Relaxed crystal structures

Si4O7Te (Cm), relaxed in r2SCAN+rVV10:
{"group": "Cm", "cell": {"a": 8.892, "b": 11.451, "c": 4.935, "beta": 124.26}, "sites": [["Si", "4b", 0.11, 0.1581, 0.077], ["Si", "4b", 0.8698, 0.1311, 0.3341], ["Te", "2a", 0.3359, 0, 0.2187], ["O", "2a", 0.8, 0, 0.206], ["O", "4b", 0.9291, 0.1446, 0.7083], ["O", "4b", 0.0438, 0.161, 0.3225], ["O", "4b", 0.2048, 0.2812, 0.1006]]}

Ba2PtSi2O7 (P-421m), relaxed in r2SCAN+rVV10:
{"group": "P-42_1m", "cell": {"a": 8.741, "c": 4.908}, "sites": [["Ba", "4e", 0.3277, 0.1723, 0.4901], ["Pt", "2a", 0, 0, 0], ["Si", "4e", 0.1255, 0.3745, 0.0375], ["O", "2c", 0, 0.5, -0.0895], ["O", "4e", 0.1198, 0.3802, 0.3623], ["O", "8f", 0.0815, 0.2095, 0.9135]]}

KSiIO6 (P312), relaxed in r2SCAN+rVV10:
{"group": "P312", "cell": {"a": 4.875, "c": 5.979}, "sites": [["K", "1a", 0, 0, 0], ["Si", "1d", "1/3", "2/3", 0.5], ["I", "1f", "2/3", "1/3", 0.5], ["O", "6l", 0.3746, 0.9864, 0.3268]]}

NaLaSi2Te2O12 (P312), relaxed in r2SCAN+rVV10:
{"group": "P312", "cell": {"a": 4.931, "c": 10.269}, "sites": [["La", "1a", 0, 0, 0], ["Na", "1b", 0, 0, 0.5], ["Si", "2h", "1/3", "2/3", 0.2583], ["Te", "2i", "2/3", "1/3", 0.2618], ["O", "6l", 0.3763, 0.9841, 0.1512], ["O", "6l", 0.0222, 0.6395, 0.353]]}

RbLaSi2Te2O12 (P312), relaxed in r2SCAN+rVV10:
{"group": "P312", "cell": {"a": 4.944, "c": 11.56}, "sites": [["La", "1a", 0, 0, 0], ["Rb", "1b", 0, 0, 0.5], ["Si", "2h", "1/3", "2/3", 0.2297], ["Te", "2i", "2/3", "1/3", 0.2321], ["O", "6l", 0.3754, 0.9839, 0.1342], ["O", "6l", 0.0217, 0.6324, 0.3145]]}

RbLaSi2Te2O12 (P-3), relaxed in r2SCAN+rVV10:
{"group": "P-3", "cell": {"a": 4.945, "c": 11.554}, "sites": [["La", "1a", 0, 0, 0], ["Rb", "1b", 0, 0, 0.5], ["Si", "2d", "1/3", "2/3", 0.2298], ["Te", "2d", "2/3", "1/3", 0.2321], ["O", "6g", 0.3752, 0.9836, 0.1343], ["O", "6g", 0.0216, 0.6323, 0.3146]]}

RbLaSi2Te2O12 (C2), relaxed in r2SCAN+rVV10:
{"group": "C2", "cell": {"a": 12.387, "b": 6.447, "c": 6.551, "beta": 89.85}, "sites": [["La", "2b", 0, 0.0166, 0.5], ["Rb", "2a", 0, 0.4172, 0], ["Te", "4c", 0.3117, 0.2446, 0.2597], ["Si", "4c", 0.2466, 0.7545, 0.2488], ["O", "4c", 0.4609, 0.2679, 0.2563], ["O", "4c", 0.1637, 0.2296, 0.2846], ["O", "4c", 0.3245, 0.5532, 0.2715], ["O", "4c", 0.3316, 0.946, 0.2632], ["O", "4c", 0.3371, 0.2669, 0.5617], ["O", "4c", 0.3177, 0.2467, 0.9637]]}
